Relaxed structures from a DFT study of pyridine adsorbed on diamond(100)-(2×1), with one H on each dimer atom

They can include metastable forms and reference structures, such as a clean host or a free molecule. Learned potentials proposed many of the starting structures, and made any amorphous part.

A slab (C133H37N), relaxed in r2SCAN+rVV10 with the first 64 atoms held:
171
Lattice="10.0616 0 0 0 10.0616 0 0 0 29" pbc="T T F"
H 0 0.053 5.001
H 2.515 0.054 5
H 5.031 0.055 5
H 7.546 0.054 5
H 0 2.539 5.028
H 2.516 2.54 5.028
H 5.031 2.541 5.029
H 7.546 2.54 5.028
H 0 5.085 5
H 2.516 5.085 5
H 5.031 5.085 5.001
H 7.546 5.085 5
H 0 7.57 5.028
H 2.517 7.57 5.029
H 5.031 7.57 5.028
H 7.545 7.57 5.029
C 0 0.473 6.012
C 2.515 0.473 6.011
C 5.031 0.474 6.012
C 7.546 0.473 6.011
C 0 2.096 6.029
C 2.515 2.097 6.029
C 5.031 2.097 6.03
C 7.546 2.097 6.029
C 0 5.504 6.012
C 2.515 5.504 6.012
C 5.031 5.504 6.012
C 7.546 5.504 6.012
C 0 7.127 6.03
C 2.516 7.127 6.03
C 5.031 7.127 6.029
C 7.546 7.127 6.03
C 1.258 0.11 6.818
C 3.773 0.11 6.818
C 6.288 0.11 6.818
C 8.804 0.11 6.818
C 1.258 2.446 6.843
C 3.773 2.446 6.844
C 6.289 2.446 6.844
C 8.804 2.446 6.843
C 1.258 5.141 6.818
C 3.773 5.141 6.819
C 6.288 5.141 6.819
C 8.804 5.141 6.818
C 1.258 7.477 6.843
C 3.774 7.477 6.843
C 6.288 7.477 6.843
C 8.804 7.477 6.843
C 1.258 3.808 7.638
C 3.773 3.808 7.638
C 6.289 3.808 7.638
C 8.804 3.808 7.638
C 1.258 8.839 7.638
C 3.773 8.839 7.638
C 6.288 8.839 7.638
C 8.804 8.839 7.638
C 1.258 1.258 7.823
C 3.773 1.258 7.823
C 6.288 1.258 7.823
C 8.804 1.258 7.823
C 1.258 6.289 7.823
C 3.773 6.289 7.824
C 6.288 6.289 7.824
C 8.804 6.289 7.823
C 0 3.808 8.563
C 2.515 3.809 8.563
C 5.031 3.808 8.563
C 7.546 3.809 8.563
C 0 8.839 8.563
C 2.515 8.839 8.563
C 5.03 8.839 8.563
C 7.546 8.839 8.563
C 0 1.261 8.675
C 2.515 1.261 8.675
C 5.031 1.261 8.675
C 7.546 1.26 8.675
C 0 6.292 8.675
C 2.515 6.292 8.675
C 5.03 6.292 8.675
C 7.546 6.292 8.675
C 0 2.555 9.456
C 2.515 2.556 9.457
C 5.031 2.556 9.457
C 7.546 2.555 9.456
C 0 7.587 9.456
C 2.515 7.587 9.457
C 5.031 7.587 9.457
C 7.546 7.587 9.456
C 0 0.008 9.569
C 2.515 0.008 9.569
C 5.031 0.008 9.569
C 7.546 0.008 9.569
C 0 5.039 9.568
C 2.515 5.039 9.569
C 5.031 5.039 9.569
C 7.546 5.039 9.568
C 1.258 2.558 10.308
C 3.773 2.558 10.309
C 6.288 2.558 10.308
C 8.804 2.558 10.308
C 1.258 7.589 10.308
C 3.773 7.589 10.308
C 6.288 7.589 10.307
C 8.804 7.589 10.307
C 1.258 0.009 10.495
C 3.773 0.009 10.494
C 6.289 0.008 10.495
C 8.804 0.008 10.495
C 1.258 5.04 10.493
C 3.773 5.04 10.494
C 6.288 5.04 10.493
C 8.804 5.04 10.493
C 1.258 1.371 11.289
C 3.773 1.371 11.29
C 6.289 1.371 11.289
C 8.804 1.371 11.289
C 1.258 3.707 11.313
C 3.773 3.707 11.313
C 6.289 3.707 11.312
C 8.804 3.707 11.312
C 1.258 6.402 11.288
C 3.773 6.402 11.288
C 6.289 6.402 11.288
C 8.804 6.402 11.287
C 1.257 8.738 11.314
C 3.773 8.738 11.314
C 6.29 8.737 11.313
C 8.803 8.737 11.313
C 0 1.721 12.103
C 2.515 1.721 12.103
C 5.031 1.721 12.103
C 7.546 1.722 12.103
C -0.001 3.345 12.119
C 2.515 3.344 12.119
C 5.032 3.345 12.119
C 7.546 3.345 12.118
C 0 6.751 12.101
C 2.515 6.752 12.102
C 5.031 6.752 12.101
C 7.546 6.752 12.101
C -0.001 8.374 12.12
C 2.515 8.375 12.119
C 5.031 8.374 12.119
C 7.546 8.374 12.121
H 2.515 1.28 13.105
H 5.032 1.28 13.105
H 7.547 1.278 13.104
H 10.06 1.279 13.105
H 2.515 3.764 13.131
H 5.034 3.767 13.13
H 7.547 3.77 13.127
H 10.059 3.767 13.13
H 2.515 6.309 13.104
H 5.034 6.309 13.102
H 7.547 6.308 13.101
H 10.059 6.308 13.102
H 2.515 8.794 13.131
H 5.034 8.795 13.131
H 7.548 8.786 13.134
H 10.057 8.793 13.132
C 6.454 7.102 15.634
H 9.692 7.323 15.649
N 7.663 7.666 15.631
H 5.609 7.784 15.596
H 9.507 4.847 15.727
C 7.348 4.889 15.718
H 5.236 5.329 15.678
C 8.614 5.46 15.705
C 6.244 5.728 15.679
C 8.716 6.846 15.661
H 7.226 3.812 15.751

A slab (C133H37N), relaxed in r2SCAN+rVV10 with the first 64 atoms held:
171
Lattice="10.0616 0 0 0 10.0616 0 0 0 29" pbc="T T F"
H 0 0.053 5.001
H 2.515 0.054 5
H 5.031 0.055 5
H 7.546 0.054 5
H 0 2.539 5.028
H 2.516 2.54 5.028
H 5.031 2.541 5.029
H 7.546 2.54 5.028
H 0 5.085 5
H 2.516 5.085 5
H 5.031 5.085 5.001
H 7.546 5.085 5
H 0 7.57 5.028
H 2.517 7.57 5.029
H 5.031 7.57 5.028
H 7.545 7.57 5.029
C 0 0.473 6.012
C 2.515 0.473 6.011
C 5.031 0.474 6.012
C 7.546 0.473 6.011
C 0 2.096 6.029
C 2.515 2.097 6.029
C 5.031 2.097 6.03
C 7.546 2.097 6.029
C 0 5.504 6.012
C 2.515 5.504 6.012
C 5.031 5.504 6.012
C 7.546 5.504 6.012
C 0 7.127 6.03
C 2.516 7.127 6.03
C 5.031 7.127 6.029
C 7.546 7.127 6.03
C 1.258 0.11 6.818
C 3.773 0.11 6.818
C 6.288 0.11 6.818
C 8.804 0.11 6.818
C 1.258 2.446 6.843
C 3.773 2.446 6.844
C 6.289 2.446 6.844
C 8.804 2.446 6.843
C 1.258 5.141 6.818
C 3.773 5.141 6.819
C 6.288 5.141 6.819
C 8.804 5.141 6.818
C 1.258 7.477 6.843
C 3.774 7.477 6.843
C 6.288 7.477 6.843
C 8.804 7.477 6.843
C 1.258 3.808 7.638
C 3.773 3.808 7.638
C 6.289 3.808 7.638
C 8.804 3.808 7.638
C 1.258 8.839 7.638
C 3.773 8.839 7.638
C 6.288 8.839 7.638
C 8.804 8.839 7.638
C 1.258 1.258 7.823
C 3.773 1.258 7.823
C 6.288 1.258 7.823
C 8.804 1.258 7.823
C 1.258 6.289 7.823
C 3.773 6.289 7.824
C 6.288 6.289 7.824
C 8.804 6.289 7.823
C 0 3.808 8.563
C 2.515 3.809 8.564
C 5.031 3.808 8.563
C 7.546 3.809 8.563
C 0 8.84 8.563
C 2.515 8.839 8.563
C 5.031 8.839 8.563
C 7.546 8.839 8.563
C 0 1.261 8.675
C 2.515 1.261 8.675
C 5.03 1.261 8.675
C 7.546 1.261 8.675
C 0 6.292 8.675
C 2.515 6.292 8.675
C 5.03 6.292 8.675
C 7.546 6.292 8.675
C 0 2.556 9.456
C 2.515 2.556 9.457
C 5.031 2.556 9.456
C 7.546 2.556 9.456
C 0 7.587 9.457
C 2.515 7.587 9.457
C 5.031 7.587 9.457
C 7.546 7.587 9.457
C 0 0.009 9.569
C 2.515 0.008 9.569
C 5.031 0.008 9.568
C 7.546 0.008 9.568
C 0 5.039 9.569
C 2.515 5.039 9.569
C 5.031 5.039 9.569
C 7.546 5.039 9.569
C 1.258 2.558 10.308
C 3.773 2.558 10.308
C 6.288 2.558 10.307
C 8.804 2.558 10.307
C 1.258 7.59 10.309
C 3.773 7.589 10.309
C 6.288 7.589 10.308
C 8.804 7.589 10.308
C 1.258 0.009 10.494
C 3.773 0.009 10.494
C 6.289 0.009 10.493
C 8.804 0.009 10.494
C 1.258 5.04 10.495
C 3.773 5.04 10.495
C 6.289 5.039 10.494
C 8.804 5.04 10.494
C 1.257 1.371 11.289
C 3.773 1.371 11.289
C 6.289 1.371 11.288
C 8.805 1.371 11.288
C 1.258 3.706 11.313
C 3.773 3.707 11.314
C 6.289 3.706 11.313
C 8.804 3.706 11.312
C 1.258 6.402 11.29
C 3.773 6.402 11.29
C 6.289 6.402 11.289
C 8.804 6.402 11.289
C 1.257 8.739 11.313
C 3.773 8.738 11.313
C 6.289 8.738 11.312
C 8.804 8.739 11.312
C 0 1.72 12.104
C 2.515 1.72 12.103
C 5.031 1.72 12.101
C 7.547 1.72 12.101
C 0 3.343 12.119
C 2.515 3.343 12.12
C 5.032 3.343 12.12
C 7.547 3.343 12.118
C 0 6.753 12.103
C 2.515 6.753 12.103
C 5.031 6.753 12.103
C 7.546 6.753 12.102
C -0.001 8.377 12.121
C 2.515 8.376 12.12
C 5.031 8.376 12.119
C 7.546 8.376 12.118
H -0.001 1.28 13.106
H 2.513 1.279 13.105
H 5.033 1.277 13.103
H 7.547 1.279 13.102
H 0 3.764 13.13
H 2.514 3.763 13.131
H 5.033 3.763 13.132
H 7.547 3.762 13.129
H 0 6.311 13.105
H 2.515 6.311 13.105
H 5.031 6.311 13.105
H 7.547 6.31 13.104
H -0.001 8.802 13.13
H 2.514 8.796 13.131
H 5.033 8.799 13.129
H 7.545 8.8 13.126
H 8.448 8.983 15.528
N 8.99 0.905 15.577
H 9.315 2.936 15.636
C 8.071 10 15.595
C 6.704 0.175 15.686
C 8.551 2.163 15.658
H 6.006 9.408 15.684
C 6.264 1.488 15.772
H 5.206 1.715 15.842
C 7.208 2.505 15.762
H 6.913 3.546 15.825

A slab (C133H37N), relaxed in r2SCAN+rVV10 with the first 64 atoms held:
171
Lattice="10.0616 0 0 0 10.0616 0 0 0 29" pbc="T T F"
H 0 0.053 5.001
H 2.515 0.054 5
H 5.031 0.055 5
H 7.546 0.054 5
H 0 2.539 5.028
H 2.516 2.54 5.028
H 5.031 2.541 5.029
H 7.546 2.54 5.028
H 0 5.085 5
H 2.516 5.085 5
H 5.031 5.085 5.001
H 7.546 5.085 5
H 0 7.57 5.028
H 2.517 7.57 5.029
H 5.031 7.57 5.028
H 7.545 7.57 5.029
C 0 0.473 6.012
C 2.515 0.473 6.011
C 5.031 0.474 6.012
C 7.546 0.473 6.011
C 0 2.096 6.029
C 2.515 2.097 6.029
C 5.031 2.097 6.03
C 7.546 2.097 6.029
C 0 5.504 6.012
C 2.515 5.504 6.012
C 5.031 5.504 6.012
C 7.546 5.504 6.012
C 0 7.127 6.03
C 2.516 7.127 6.03
C 5.031 7.127 6.029
C 7.546 7.127 6.03
C 1.258 0.11 6.818
C 3.773 0.11 6.818
C 6.288 0.11 6.818
C 8.804 0.11 6.818
C 1.258 2.446 6.843
C 3.773 2.446 6.844
C 6.289 2.446 6.844
C 8.804 2.446 6.843
C 1.258 5.141 6.818
C 3.773 5.141 6.819
C 6.288 5.141 6.819
C 8.804 5.141 6.818
C 1.258 7.477 6.843
C 3.774 7.477 6.843
C 6.288 7.477 6.843
C 8.804 7.477 6.843
C 1.258 3.808 7.638
C 3.773 3.808 7.638
C 6.289 3.808 7.638
C 8.804 3.808 7.638
C 1.258 8.839 7.638
C 3.773 8.839 7.638
C 6.288 8.839 7.638
C 8.804 8.839 7.638
C 1.258 1.258 7.823
C 3.773 1.258 7.823
C 6.288 1.258 7.823
C 8.804 1.258 7.823
C 1.258 6.289 7.823
C 3.773 6.289 7.824
C 6.288 6.289 7.824
C 8.804 6.289 7.823
C 0 3.809 8.563
C 2.515 3.809 8.563
C 5.031 3.809 8.563
C 7.546 3.809 8.563
C 0 8.839 8.563
C 2.515 8.839 8.563
C 5.031 8.839 8.564
C 7.546 8.839 8.563
C 0 1.261 8.675
C 2.515 1.261 8.675
C 5.031 1.261 8.675
C 7.546 1.261 8.675
C 0 6.292 8.675
C 2.515 6.292 8.675
C 5.031 6.292 8.675
C 7.546 6.292 8.675
C 0 2.556 9.456
C 2.515 2.556 9.456
C 5.031 2.555 9.456
C 7.546 2.555 9.457
C 0 7.587 9.457
C 2.515 7.587 9.457
C 5.031 7.587 9.457
C 7.546 7.586 9.457
C 0 0.008 9.569
C 2.516 0.008 9.569
C 5.031 0.008 9.569
C 7.546 0.008 9.569
C 0 5.039 9.568
C 2.515 5.039 9.568
C 5.031 5.039 9.569
C 7.546 5.039 9.569
C 1.257 2.558 10.307
C 3.773 2.559 10.307
C 6.289 2.558 10.308
C 8.804 2.558 10.308
C 1.258 7.589 10.308
C 3.773 7.589 10.308
C 6.288 7.589 10.309
C 8.804 7.589 10.309
C 1.258 0.009 10.494
C 3.773 0.009 10.495
C 6.288 0.009 10.495
C 8.804 0.009 10.494
C 1.258 5.04 10.493
C 3.773 5.04 10.493
C 6.289 5.04 10.494
C 8.804 5.04 10.494
C 1.258 1.372 11.289
C 3.773 1.372 11.289
C 6.288 1.371 11.29
C 8.804 1.371 11.29
C 1.258 3.707 11.312
C 3.773 3.707 11.311
C 6.288 3.707 11.312
C 8.804 3.707 11.313
C 1.258 6.401 11.289
C 3.774 6.402 11.288
C 6.288 6.401 11.29
C 8.804 6.401 11.29
C 1.258 8.738 11.314
C 3.773 8.738 11.314
C 6.288 8.737 11.314
C 8.804 8.738 11.314
C 0.001 1.723 12.102
C 2.515 1.723 12.101
C 5.03 1.724 12.103
C 7.546 1.722 12.103
C 0 3.345 12.118
C 2.516 3.345 12.118
C 5.031 3.347 12.119
C 7.546 3.345 12.119
C 0.001 6.751 12.102
C 2.516 6.751 12.102
C 5.03 6.75 12.105
C 7.546 6.752 12.103
C 0 8.374 12.12
C 2.516 8.374 12.12
C 5.031 8.374 12.12
C 7.546 8.374 12.12
H 0.002 1.281 13.105
H 2.515 1.283 13.104
H 5.029 1.283 13.106
H 7.546 1.28 13.105
H 0.003 3.766 13.129
H 2.516 3.767 13.127
H 5.028 3.774 13.126
H 7.545 3.766 13.13
H 0.002 6.308 13.105
H 2.52 6.306 13.101
H 5.025 6.309 13.107
H 7.545 6.311 13.106
H 0 8.794 13.132
H 2.516 8.793 13.132
H 5.03 8.793 13.132
H 7.546 8.794 13.132
H 4.901 3.164 15.622
N 3.601 4.759 15.591
C 2.322 5.134 15.633
H 2.136 6.203 15.58
C 3.854 3.451 15.659
C 1.26 4.243 15.732
H 3.135 1.431 15.813
C 2.866 2.479 15.766
C 1.54 2.885 15.798
H 0.241 4.609 15.753
H 0.739 2.158 15.868

A slab (C133H37N), relaxed in r2SCAN+rVV10 with the first 64 atoms held:
171
Lattice="10.0616 0 0 0 10.0616 0 0 0 29" pbc="T T F"
H 0 0.053 5.001
H 2.515 0.054 5
H 5.031 0.055 5
H 7.546 0.054 5
H 0 2.539 5.028
H 2.516 2.54 5.028
H 5.031 2.541 5.029
H 7.546 2.54 5.028
H 0 5.085 5
H 2.516 5.085 5
H 5.031 5.085 5.001
H 7.546 5.085 5
H 0 7.57 5.028
H 2.517 7.57 5.029
H 5.031 7.57 5.028
H 7.545 7.57 5.029
C 0 0.473 6.012
C 2.515 0.473 6.011
C 5.031 0.474 6.012
C 7.546 0.473 6.011
C 0 2.096 6.029
C 2.515 2.097 6.029
C 5.031 2.097 6.03
C 7.546 2.097 6.029
C 0 5.504 6.012
C 2.515 5.504 6.012
C 5.031 5.504 6.012
C 7.546 5.504 6.012
C 0 7.127 6.03
C 2.516 7.127 6.03
C 5.031 7.127 6.029
C 7.546 7.127 6.03
C 1.258 0.11 6.818
C 3.773 0.11 6.818
C 6.288 0.11 6.818
C 8.804 0.11 6.818
C 1.258 2.446 6.843
C 3.773 2.446 6.844
C 6.289 2.446 6.844
C 8.804 2.446 6.843
C 1.258 5.141 6.818
C 3.773 5.141 6.819
C 6.288 5.141 6.819
C 8.804 5.141 6.818
C 1.258 7.477 6.843
C 3.774 7.477 6.843
C 6.288 7.477 6.843
C 8.804 7.477 6.843
C 1.258 3.808 7.638
C 3.773 3.808 7.638
C 6.289 3.808 7.638
C 8.804 3.808 7.638
C 1.258 8.839 7.638
C 3.773 8.839 7.638
C 6.288 8.839 7.638
C 8.804 8.839 7.638
C 1.258 1.258 7.823
C 3.773 1.258 7.823
C 6.288 1.258 7.823
C 8.804 1.258 7.823
C 1.258 6.289 7.823
C 3.773 6.289 7.824
C 6.288 6.289 7.824
C 8.804 6.289 7.823
C 0 3.809 8.563
C 2.515 3.809 8.563
C 5.031 3.809 8.563
C 7.546 3.809 8.563
C 0 8.839 8.563
C 2.515 8.839 8.564
C 5.031 8.839 8.564
C 7.546 8.839 8.563
C 0 1.261 8.675
C 2.515 1.261 8.675
C 5.03 1.261 8.675
C 7.546 1.261 8.675
C 0 6.292 8.675
C 2.515 6.292 8.675
C 5.031 6.292 8.675
C 7.546 6.292 8.675
C 0 2.555 9.456
C 2.515 2.555 9.457
C 5.031 2.555 9.456
C 7.546 2.556 9.456
C 0 7.587 9.457
C 2.515 7.587 9.457
C 5.031 7.587 9.457
C 7.546 7.587 9.457
C 0 0.008 9.569
C 2.515 0.008 9.569
C 5.031 0.008 9.569
C 7.546 0.008 9.569
C 0 5.039 9.568
C 2.515 5.039 9.569
C 5.031 5.039 9.569
C 7.546 5.039 9.568
C 1.258 2.558 10.308
C 3.773 2.558 10.308
C 6.288 2.558 10.307
C 8.804 2.558 10.307
C 1.258 7.589 10.309
C 3.773 7.589 10.309
C 6.288 7.589 10.309
C 8.804 7.589 10.308
C 1.258 0.009 10.495
C 3.773 0.009 10.495
C 6.288 0.009 10.495
C 8.804 0.009 10.495
C 1.258 5.04 10.493
C 3.773 5.04 10.494
C 6.289 5.04 10.494
C 8.804 5.04 10.493
C 1.258 1.371 11.29
C 3.773 1.371 11.289
C 6.289 1.372 11.289
C 8.804 1.372 11.289
C 1.258 3.707 11.312
C 3.773 3.707 11.312
C 6.289 3.707 11.311
C 8.803 3.707 11.311
C 1.258 6.401 11.289
C 3.774 6.401 11.29
C 6.289 6.402 11.289
C 8.803 6.402 11.289
C 1.258 8.738 11.314
C 3.773 8.738 11.314
C 6.289 8.738 11.314
C 8.804 8.738 11.314
C -0.001 1.723 12.103
C 2.515 1.722 12.103
C 5.031 1.723 12.102
C 7.546 1.723 12.101
C 0 3.346 12.117
C 2.515 3.345 12.118
C 5.031 3.345 12.118
C 7.546 3.345 12.118
C 0 6.751 12.102
C 2.515 6.752 12.103
C 5.032 6.751 12.104
C 7.546 6.751 12.105
C 0 8.374 12.12
C 2.515 8.375 12.12
C 5.031 8.374 12.12
C 7.546 8.374 12.12
H 2.516 1.28 13.105
H 5.033 1.281 13.105
H 7.546 1.283 13.104
H 10.06 1.283 13.106
H 2.515 3.766 13.13
H 5.033 3.767 13.127
H 7.546 3.767 13.126
H 10.059 3.768 13.127
H 2.515 6.311 13.105
H 5.037 6.312 13.107
H 7.541 6.314 13.108
H 10.06 6.309 13.104
H -0.001 8.794 13.132
H 2.516 8.794 13.132
H 5.032 8.792 13.132
H 7.545 8.792 13.132
H 5.232 4.499 15.622
C 8.464 4.792 15.617
N 7.181 5.156 15.582
H 9.19 5.598 15.552
H 9.947 3.239 15.744
C 8.889 3.472 15.724
C 6.271 4.182 15.652
H 5.806 2.088 15.801
C 7.93 2.471 15.796
C 6.591 2.833 15.757
H 8.221 1.43 15.874
